Relaxed structures from a DFT study of an O vacancy near the interface of Al2O3 on As-terminated In0.5Ga0.5As(001)

They can include metastable forms and reference structures, such as a clean host or a free molecule. Learned potentials proposed many of the starting structures, and made any amorphous part.

A periodic cell (Al58As56Ga24H4In24O80), relaxed in r2SCAN:
246
Lattice="11.849 0 0 0 11.7451 0 -0.5169 -0.4714 31.2563" pbc="T T T"
As 0.941 0.74 0.218
As 7.946 2.075 0.229
As 4.144 4.708 0.197
As 8.122 7.737 0.253
As 10.654 4.833 0.401
H 5.252 5.732 0.392
As 0.677 6.5 0.497
As 3.479 9.355 0.628
As 9.605 9.698 0.639
In 11.81 2.754 1.564
In 5.797 8.718 1.56
Ga 2.656 11.467 1.602
Ga 8.527 0.005 1.744
In 5.725 2.94 1.683
Ga 2.631 5.71 1.902
Ga 9.01 5.937 1.859
In 11.696 8.608 1.889
As 4.111 1.303 3.014
As 10.088 1.385 3.11
As 7.391 4.415 3.114
As 4.189 7.188 3.185
As 7.259 10.172 3.212
As 1.423 4.113 3.3
As 1.401 10.133 3.305
As 10.139 7.282 3.517
Ga 8.693 2.829 4.58
In 5.66 11.662 4.645
Ga 2.852 2.72 4.68
In 5.718 5.715 4.697
Ga 2.812 8.637 4.679
In 11.59 11.617 4.672
In 11.724 5.64 4.781
Ga 8.656 8.749 4.773
As 1.424 1.292 6.133
As 7.326 1.36 6.085
As 4.13 10.149 6.149
As 4.172 4.199 6.17
As 10.025 4.226 6.164
As 1.457 7.182 6.173
As 7.288 7.226 6.168
As 10.042 10.179 6.209
Ga 8.67 -0.089 7.609
In 11.677 2.773 7.606
Ga 2.796 5.697 7.608
Ga 8.674 5.748 7.607
In 11.668 8.653 7.624
Ga 2.761 11.582 7.63
In 5.767 2.766 7.656
In 5.719 8.698 7.655
As 4.142 1.298 9.107
As 10.059 1.329 9.076
As 1.409 4.265 9.077
As 7.328 4.289 9.105
As 4.13 7.172 9.077
As 10.041 7.199 9.091
As 1.408 10.124 9.107
As 7.333 10.182 9.095
Ga 2.776 2.798 10.537
Ga 8.72 2.816 10.527
Ga 2.765 8.614 10.549
In 5.749 -0.139 10.617
In 11.65 -0.139 10.557
In 5.698 5.73 10.587
In 11.622 5.7 10.553
Ga 8.689 8.704 10.562
As 1.382 1.377 11.999
As 7.362 1.404 12.026
As 1.359 7.167 12.012
As 7.299 7.225 12.015
As 4.171 10.043 12.003
As 4.119 4.234 12.067
As 10.071 4.203 12.055
As 10.073 10.158 12.051
Ga 2.784 -0.163 13.315
Ga 8.652 5.708 13.408
Ga 8.752 -0.026 13.485
Ga 2.668 5.669 13.489
In -0.189 8.654 13.52
In -0.171 2.785 13.61
In 5.787 2.833 13.568
In 5.744 8.635 13.608
As 4.127 1.24 14.803
As 1.42 10.25 14.839
As 3.998 7.11 14.948
As 9.961 7.14 14.875
As 7.404 10.27 14.899
As 10.117 1.334 15.146
As 1.379 4.25 15.146
As 7.315 4.414 15.059
Ga 8.771 8.773 16.32
Ga 2.843 8.855 16.293
In 5.616 -0.209 16.383
Ga 2.769 2.527 16.416
Ga 8.696 2.925 16.47
In 11.511 5.786 16.489
In -0.111 -0.232 16.632
In 5.517 5.71 16.582
As 0.738 7.974 17.519
As 6.584 7.956 17.523
H 8.417 0.319 17.73
As 2.087 0.607 17.804
As 7.314 1.361 17.769
As 4.556 3.507 17.762
As 10.62 9.461 17.939
As 4.674 9.587 17.884
As 9.966 4.51 18.242
H 1.055 7.678 18.972
Al 3.004 3.97 19.437
O 9.608 -0.189 19.744
O 1.407 4.695 19.744
Al -0.181 3.803 19.85
O 6.896 5.871 19.838
Al 6.952 7.835 19.912
O -0.008 2.021 20.037
Al 1.558 1.097 20.098
Al 8.636 5.647 20.079
Al 7.471 1.752 20.195
O 6.969 9.616 20.175
O 4.537 0.364 20.304
O 8.79 7.452 20.427
Al 10.388 1.1 20.525
O 9.123 2.386 20.54
Al 8.354 10.679 20.507
O 3.826 5.177 20.559
Al 5.645 10.828 20.604
Al 4.498 1.975 20.75
O 2.743 2.52 20.653
O 6.1 2.798 20.707
Al 5.482 5.749 20.874
O 7.142 0.17 20.952
Al 2.139 5.87 21.033
O 5.481 7.516 21.083
O 1.163 -0.087 21.298
O 2.662 7.544 21.398
O 11.07 4.026 21.546
O 0.409 6.444 21.584
Al 9.885 8.243 21.652
O -0.279 8.925 21.841
O 9.154 9.865 21.861
Al 9.294 3.467 21.994
Al 4.175 8.33 21.999
O 4.76 10.046 22.002
O 10.504 0.726 22.286
O 6.268 5.121 22.388
Al 1.114 7.891 22.38
Al 0.674 10.432 22.378
O 4.408 2.667 22.49
Al 6.173 3.324 22.461
O 1.974 4.779 22.484
O 7.802 2.582 22.646
Al 0.18 5.052 22.619
Al 2.702 3.211 22.725
Al 7.972 5.865 22.87
O 9.354 7.12 22.972
O 1.959 9.425 23.033
Al 9.758 10.849 23.203
Al 11.4 1.845 23.339
O 1.227 2.433 23.291
O 10.121 3.037 23.632
Al 4.815 10.989 23.564
O 5.907 0.763 23.726
O 4.129 7.731 23.704
O 11.427 10.734 23.827
O 8.491 0.014 24.004
Al 7.498 1.477 23.998
O 3.549 0.521 24.103
O 1.26 7.313 24.075
O 7.12 7.054 24.189
O 6.109 3.169 24.306
O -0.389 5.196 24.314
Al 4.642 1.953 24.42
O 8.334 4.858 24.379
O 6.154 10.017 24.357
O 9.074 9.416 24.498
O 3.22 3.308 24.6
Al 8.836 7.691 24.6
Al 2.609 8.579 24.556
Al 5.428 7.195 24.762
O 3.791 9.977 24.841
Al 9.983 4.302 24.891
Al 7.742 10.431 24.947
O -0.039 1.411 25.017
Al 6.692 4.639 25.091
Al 1.528 2.402 25.199
O 5.131 5.494 25.25
Al 0.838 6.1 25.311
Al -0.118 -0.283 25.403
Al 3.037 -0.29 25.659
O 7.915 1.672 25.789
Al 3.619 4.622 25.791
O 2.494 5.906 25.93
O 1.374 10.745 25.931
O 9.589 6.958 25.953
Al 5.341 9.855 25.979
O 4.95 1.974 26.246
O 0.984 3.692 26.232
O 2.467 1.31 26.265
O 5.357 8.094 26.299
O 2.262 8.442 26.314
O 9.878 3.454 26.435
O 10.325 0.029 26.48
Al 9.543 1.663 26.589
O 7.135 10.253 26.585
Al 6.568 2.332 26.744
O 6.832 4.097 26.738
O 0.319 6.716 26.895
O 4.435 11.118 26.867
Al 10.604 7.545 27.236
O 11.164 9.245 27.258
Al 1.158 9.554 27.335
O 3.526 3.858 27.435
Al 3.512 2.038 27.521
Al 2.165 6.982 27.468
Al 1.115 3.659 27.969
Al 5.226 7.618 28.032
Al 10.64 10.815 27.99
O 3.854 6.525 28.236
Al 9.708 3.705 28.29
Al 6.772 4.845 28.335
Al 7.708 10.014 28.252
O 9.392 1.929 28.36
O 6.911 2.019 28.41
O 6.609 6.581 28.413
O 8.428 8.461 28.364
O 0.481 11.128 28.368
O 1.866 2.131 28.605
Al 4.766 11.22 28.633
O 11.366 4.101 28.679
O 8.48 4.908 28.75
O 1.698 5.293 28.692
O 1.791 8.443 28.654
O 9.064 11.111 28.721
O 10.361 6.752 28.829
O 4.72 9.156 28.767
O 4.466 1.339 28.887
Al 3.634 4.889 28.964
O 6.56 11.169 29
Al 8.458 6.855 29.089
Al 8.012 0.805 29.196
O 5.439 4.097 29.204
O 2.991 11.036 29.172
Al 1.568 0.459 29.341
Al -0.07 5.728 29.35
Al 3.078 9.273 29.576
Al 5.684 2.354 29.687
H 9.518 9.429 30.468

A periodic cell (Al58As56Ga24H4In24O80), relaxed in HSE06:
246
Lattice="11.849 0 0 0 11.7451 0 -0.5169 -0.4714 31.2563" pbc="T T T"
As 0.893 0.711 0.224
As 7.977 2.129 0.166
As 4.186 4.731 0.214
As 8.125 7.77 0.275
As 10.66 4.845 0.406
H 5.28 5.769 0.405
As 0.674 6.508 0.518
As 9.614 9.712 0.644
As 3.432 9.33 0.659
In 11.81 2.756 1.552
In 5.748 2.932 1.64
In 5.777 8.747 1.561
Ga 2.643 11.475 1.602
Ga 8.536 0.037 1.712
Ga 2.643 5.723 1.896
Ga 9.009 5.938 1.863
In 11.7 8.618 1.893
As 4.127 1.309 2.989
As 10.091 1.399 3.101
As 7.388 4.406 3.099
As 4.2 7.197 3.183
As 7.267 10.193 3.184
As 1.427 4.114 3.281
As 1.396 10.14 3.31
As 10.147 7.287 3.511
Ga 8.696 2.834 4.575
In 5.665 11.666 4.624
Ga 2.861 2.719 4.66
In 5.726 5.713 4.681
Ga 2.816 8.641 4.676
In 11.586 11.624 4.664
In 11.733 5.64 4.763
Ga 8.656 8.755 4.757
As 1.43 1.291 6.116
As 7.328 1.357 6.072
As 4.147 10.152 6.135
As 4.185 4.197 6.153
As 10.043 4.227 6.151
As 1.46 7.179 6.162
As 7.293 7.223 6.152
As 10.049 10.178 6.197
Ga 8.677 -0.092 7.597
In 5.776 2.766 7.639
In 11.691 2.773 7.59
Ga 2.806 5.692 7.594
Ga 8.688 5.747 7.593
In 5.729 8.696 7.638
In 11.676 8.652 7.608
Ga 2.773 11.582 7.616
As 4.162 1.294 9.093
As 10.08 1.324 9.059
As 1.421 4.257 9.064
As 7.341 4.281 9.088
As 4.149 7.166 9.06
As 10.062 7.194 9.078
As 1.419 10.116 9.091
As 7.343 10.171 9.081
In 11.668 -0.143 10.538
Ga 2.795 2.792 10.525
Ga 8.737 2.807 10.512
In 11.641 5.693 10.537
Ga 2.781 8.606 10.534
Ga 8.706 8.694 10.548
In 5.768 -0.144 10.598
In 5.715 5.722 10.566
As 1.398 1.367 11.983
As 7.38 1.39 12.014
As 10.098 4.192 12.039
As 1.381 7.15 11.999
As 7.315 7.206 11.998
As 4.199 10.036 11.982
As 10.098 10.148 12.03
As 4.149 4.224 12.053
Ga 2.813 -0.169 13.294
Ga 8.67 5.687 13.393
Ga 8.778 -0.043 13.47
Ga 2.695 5.652 13.48
In -0.169 8.641 13.492
In -0.145 2.777 13.593
In 5.814 2.823 13.553
In 5.762 8.618 13.581
As 4.16 1.23 14.79
As 9.986 7.13 14.846
As 1.455 10.223 14.804
As 4.031 7.101 14.935
As 7.422 10.24 14.873
As 10.158 1.31 15.127
As 1.414 4.223 15.137
As 7.339 4.392 15.056
In 5.642 -0.238 16.348
Ga 2.873 8.845 16.281
Ga 8.797 8.757 16.297
Ga 2.809 2.494 16.43
In 11.554 5.787 16.436
Ga 8.735 2.891 16.454
In 5.536 5.697 16.568
In -0.047 11.493 16.589
As 6.596 7.947 17.513
As 0.752 7.975 17.479
H 8.455 0.267 17.747
As 7.342 1.307 17.739
As 2.171 0.516 17.783
As 4.599 3.502 17.762
As 10.652 9.461 17.89
As 4.708 9.581 17.869
As 10.041 4.484 18.18
H 1.062 7.66 18.929
Al 3.065 3.949 19.472
O 0.03 2.044 19.829
Al -0.123 3.821 19.849
O 1.475 4.7 19.765
O 6.92 5.834 19.806
Al 8.677 5.599 19.923
Al 6.967 7.794 19.903
O 9.712 11.431 19.903
Al 1.553 1.083 20.045
Al 7.472 1.7 20.152
O 6.993 9.57 20.21
O 8.832 7.402 20.314
O 4.551 0.314 20.377
Al 10.468 1.113 20.418
O 9.106 2.354 20.395
O 2.784 2.476 20.625
O 3.886 5.149 20.606
Al 8.381 10.627 20.597
Al 5.671 10.783 20.633
Al 4.514 1.926 20.82
O 6.133 2.714 20.768
Al 5.559 5.686 20.904
O 7.169 0.127 20.953
Al 2.193 5.86 21.061
O 5.527 7.453 21.128
O 0.921 -0.062 21.222
O 2.684 7.549 21.421
O 11.171 3.939 21.569
O 0.441 6.411 21.601
Al 9.826 8.107 21.615
O 11.479 8.848 21.853
Al 4.223 8.284 22.032
O 9.071 9.698 21.952
O 4.788 10.008 22.044
Al 9.528 2.978 22.065
O 10.499 1.316 22.179
Al 0.52 10.417 22.302
O 6.427 5.027 22.364
Al 1.106 7.893 22.361
O 4.441 2.657 22.535
Al 6.276 3.224 22.525
O 2.041 4.804 22.524
Al 8.269 5.462 22.55
Al 0.232 5.012 22.643
O 7.903 2.418 22.712
Al 2.779 3.261 22.822
O 9.166 7.026 22.926
O 1.843 9.49 22.994
O 1.311 2.479 23.334
Al -0.355 1.99 23.41
Al 9.592 10.283 23.496
Al 4.799 10.986 23.599
O 4.064 7.758 23.745
O 5.943 0.748 23.76
O 10.214 3.138 23.802
O 11.254 10.774 23.751
Al 7.596 1.271 24.019
O 8.464 -0.275 24.109
O 3.589 0.549 24.143
O 1.234 7.39 24.073
O 6.147 3.245 24.343
O 8.412 4.937 24.29
O -0.32 5.256 24.329
O 6.056 9.959 24.438
Al 4.698 1.982 24.459
Al 2.523 8.655 24.54
O 3.233 3.289 24.654
O 6.925 6.828 24.697
Al 8.662 7.281 24.66
O 8.906 9.077 24.651
O 3.712 10.005 24.846
Al 5.203 7.146 24.934
O 0.052 1.39 25.006
Al 10.014 4.458 24.995
Al 6.671 4.897 24.986
Al 7.628 10.21 25.08
Al 1.585 2.387 25.241
Al -0.156 -0.273 25.347
O 4.946 5.437 25.271
Al 0.824 6.217 25.326
Al 3.004 -0.272 25.673
O 7.97 1.666 25.746
Al 3.513 4.593 25.862
O 9.669 6.691 25.945
O 1.32 10.737 25.873
O 2.435 5.922 25.981
Al 5.21 9.823 26.047
O 2.482 1.294 26.321
O 4.973 2.013 26.268
O 1.015 3.644 26.281
O 2.193 8.452 26.3
O 5.123 8.097 26.411
O 10.33 0.067 26.452
O 9.868 3.509 26.491
Al 9.561 1.719 26.592
Al 6.614 2.484 26.599
O 6.87 4.248 26.646
O 7.013 10.115 26.684
O 0.3 6.754 26.936
O 4.364 11.113 26.911
O 11.105 9.237 27.212
Al 10.55 7.512 27.259
Al 1.105 9.551 27.312
O 3.474 3.842 27.5
Al 2.134 7.007 27.5
Al 3.535 2.026 27.559
Al 10.621 10.821 27.947
Al 1.124 3.634 28.013
Al 5.162 7.635 28.137
O 6.932 2.061 28.278
Al 9.694 3.723 28.332
Al 6.76 4.907 28.278
O 3.8 6.537 28.314
O 8.499 8.43 28.34
Al 7.697 9.969 28.312
O 0.465 11.101 28.347
O 9.406 1.932 28.366
O 6.58 6.636 28.458
O 1.776 8.484 28.649
O 1.864 2.104 28.651
O 11.365 4.077 28.715
O 1.674 5.278 28.74
O 9.043 11.108 28.667
Al 4.757 11.228 28.675
O 8.451 4.931 28.77
O 4.499 1.341 28.909
O 10.359 6.727 28.86
O 4.699 9.189 28.857
Al 3.609 4.889 29.004
O 6.564 11.176 29.019
Al 7.995 0.826 29.115
Al 8.464 6.848 29.141
O 5.452 4.12 29.158
O 2.982 11.067 29.234
Al 1.536 0.446 29.355
Al -0.075 5.702 29.378
Al 5.75 2.385 29.594
Al 3.033 9.308 29.614
H 9.532 9.433 30.472

A periodic cell (Al58As56Ga24H4In24O81), relaxed in r2SCAN:
247
Lattice="11.849 0 0 0 11.7451 0 -0.5169 -0.4714 31.2563" pbc="T T T"
As 0.916 0.713 0.218
As 7.969 2.078 0.227
As 4.15 4.707 0.221
As 8.122 7.737 0.261
As 10.66 4.834 0.42
H 5.258 5.731 0.412
As 0.685 6.501 0.532
As 3.464 9.331 0.633
As 9.611 9.694 0.639
In 11.813 2.742 1.566
In 5.79 8.719 1.566
Ga 2.648 11.452 1.599
Ga 8.536 0.005 1.742
In 5.734 2.928 1.686
Ga 2.64 5.705 1.925
Ga 9.009 5.932 1.87
In 11.693 8.61 1.908
As 4.113 1.289 3.006
As 10.095 1.378 3.115
As 7.397 4.405 3.117
As 4.198 7.185 3.198
As 7.266 10.17 3.206
As 1.429 4.098 3.304
As 1.406 10.128 3.315
As 10.139 7.276 3.526
Ga 8.701 2.821 4.585
In 5.665 11.655 4.642
Ga 2.861 2.707 4.68
In 5.728 5.707 4.703
Ga 2.819 8.632 4.688
In 11.597 11.613 4.68
In 11.731 5.631 4.782
Ga 8.657 8.745 4.776
As 1.437 1.282 6.135
As 7.333 1.35 6.082
As 4.142 10.143 6.15
As 4.182 4.187 6.167
As 10.035 4.217 6.165
As 1.465 7.172 6.172
As 7.297 7.218 6.17
As 10.049 10.17 6.209
Ga 8.68 -0.098 7.607
In 11.69 2.766 7.605
Ga 2.807 5.686 7.605
Ga 8.686 5.74 7.608
In 11.678 8.644 7.623
Ga 2.775 11.573 7.633
In 5.778 2.758 7.654
In 5.729 8.691 7.656
As 4.157 1.289 9.106
As 10.073 1.319 9.069
As 1.424 4.254 9.073
As 7.342 4.278 9.101
As 4.143 7.159 9.07
As 10.055 7.189 9.089
As 1.421 10.112 9.103
As 7.347 10.172 9.092
In 11.665 -0.146 10.55
Ga 2.793 2.789 10.535
Ga 8.736 2.806 10.522
In 11.638 5.688 10.548
Ga 2.78 8.601 10.543
In 5.768 -0.146 10.614
In 5.712 5.72 10.581
Ga 8.704 8.694 10.558
As 1.397 1.367 11.991
As 7.384 1.393 12.021
As 10.089 4.191 12.048
As 1.379 7.15 12.004
As 7.318 7.209 12.005
As 4.19 10.032 11.989
As 10.09 10.15 12.04
As 4.137 4.224 12.062
Ga 2.804 -0.174 13.3
Ga 8.671 5.693 13.402
Ga 8.776 -0.035 13.482
Ga 2.685 5.654 13.488
In -0.172 8.641 13.501
In -0.153 2.776 13.605
In 5.814 2.829 13.561
In 5.762 8.622 13.592
As 4.153 1.229 14.78
As 1.445 10.229 14.814
As 4.019 7.105 14.935
As 9.981 7.133 14.857
As 7.428 10.248 14.88
As 10.143 1.321 15.145
As 1.402 4.232 15.142
As 7.341 4.402 15.058
Ga 2.866 8.848 16.285
Ga 8.795 8.763 16.311
In 5.638 -0.229 16.35
Ga 2.8 2.497 16.411
Ga 8.725 2.913 16.475
In 11.538 5.786 16.464
In -0.066 -0.248 16.611
In 5.534 5.707 16.568
As 0.762 7.969 17.502
As 6.607 7.95 17.517
As 7.32 1.332 17.741
As 4.573 3.516 17.745
H 8.429 0.291 17.756
As 2.158 0.537 17.773
As 10.645 9.456 17.923
As 4.699 9.587 17.875
As 10 4.52 18.215
H 1.079 7.665 18.954
Al 3.027 3.971 19.434
O 1.436 4.72 19.736
O 0.001 2.036 19.814
Al -0.141 3.815 19.84
O 6.893 5.849 19.821
O 9.689 -0.274 19.863
Al 6.959 7.813 19.907
Al 1.539 1.101 20.027
Al 8.64 5.611 19.987
Al 7.439 1.74 20.153
O 6.989 9.592 20.202
O 4.533 0.336 20.345
Al 10.409 1.159 20.427
O 9.074 2.397 20.382
O 8.793 7.402 20.402
O 2.747 2.501 20.585
O 3.833 5.174 20.568
Al 8.37 10.661 20.577
Al 5.656 10.805 20.608
O 6.08 2.769 20.723
Al 4.472 1.949 20.787
O 7.146 0.159 20.941
Al 5.496 5.718 20.873
Al 2.148 5.874 21.035
O 5.493 7.488 21.09
O 1.016 -0.046 21.236
O 2.652 7.559 21.402
O 11.207 3.901 21.574
O 8.768 4.859 21.613
O 0.395 6.44 21.591
Al 9.859 8.155 21.638
O -0.336 8.904 21.849
O 9.088 9.756 21.938
Al 9.423 3.163 22.024
Al 4.19 8.308 21.996
O 4.771 10.023 22.019
O 10.459 1.282 22.183
Al 0.588 10.451 22.314
O 6.255 5.095 22.401
Al 1.096 7.907 22.368
O 4.398 2.66 22.512
Al 6.215 3.288 22.468
O 2 4.821 22.514
Al 0.182 5.043 22.631
O 7.831 2.484 22.657
Al 2.744 3.281 22.832
Al 7.936 5.825 22.883
O 9.294 7.109 23.004
O 1.88 9.479 23.017
Al 11.425 2.035 23.386
O 1.284 2.48 23.373
Al 9.628 10.478 23.422
Al 4.8 10.976 23.577
O 5.913 0.729 23.747
O 4.094 7.74 23.708
O 11.312 10.849 23.733
O 10.126 3.18 23.762
O 8.467 -0.12 24.033
Al 7.529 1.385 23.993
O 3.551 0.527 24.12
O 1.253 7.36 24.072
O 7.06 7.062 24.216
O 6.113 3.152 24.309
O -0.363 5.258 24.331
Al 4.662 1.942 24.439
O 8.283 4.904 24.419
O 6.105 9.983 24.41
Al 2.565 8.617 24.539
O 3.255 3.325 24.657
Al 8.769 7.562 24.659
O 9.007 9.305 24.669
Al 5.373 7.186 24.78
O 3.747 9.985 24.842
O -0.059 1.471 25.045
Al 9.958 4.459 24.978
Al 6.66 4.623 25.109
Al 7.66 10.382 25.051
Al -0.152 -0.227 25.346
Al 1.537 2.418 25.25
O 5.11 5.486 25.278
Al 0.851 6.153 25.309
Al 3.003 -0.283 25.659
O 7.939 1.648 25.773
Al 3.611 4.633 25.846
O 2.492 5.925 25.946
O 1.316 10.749 25.868
O 9.611 6.806 25.962
Al 5.257 9.827 26.019
O 2.459 1.304 26.294
O 4.961 1.945 26.264
O 0.997 3.696 26.283
O 5.29 8.071 26.322
O 2.235 8.46 26.307
O 10.307 0.028 26.45
O 9.856 3.513 26.481
Al 9.574 1.704 26.568
Al 6.587 2.31 26.735
O 7.052 10.211 26.662
O 6.819 4.077 26.754
O 0.32 6.728 26.902
O 4.375 11.102 26.894
O 11.128 9.223 27.24
Al 10.59 7.509 27.257
Al 1.123 9.556 27.311
Al 3.52 2.026 27.545
O 3.534 3.849 27.472
Al 2.149 6.997 27.481
Al 1.105 3.644 28.015
Al 10.623 10.808 27.954
Al 5.202 7.601 28.057
Al 9.7 3.7 28.323
Al 6.759 4.833 28.348
O 3.828 6.518 28.266
O 8.44 8.424 28.345
Al 7.687 9.977 28.307
O 0.47 11.115 28.338
O 9.408 1.914 28.351
O 6.92 1.986 28.401
O 6.591 6.57 28.424
O 1.867 2.115 28.632
O 1.768 8.455 28.647
O 11.36 4.076 28.729
O 1.684 5.277 28.729
O 9.053 11.086 28.705
Al 4.754 11.208 28.66
O 8.462 4.898 28.782
O 4.701 9.147 28.78
O 4.473 1.324 28.906
O 10.361 6.723 28.851
Al 3.617 4.881 29
Al 8.453 6.831 29.116
O 6.549 11.144 29.051
Al 8.028 0.791 29.194
O 5.443 4.076 29.229
O 2.978 11.033 29.204
Al 1.548 0.441 29.347
Al -0.077 5.701 29.401
Al 3.053 9.269 29.584
Al 5.704 2.333 29.689
H 9.542 9.413 30.47
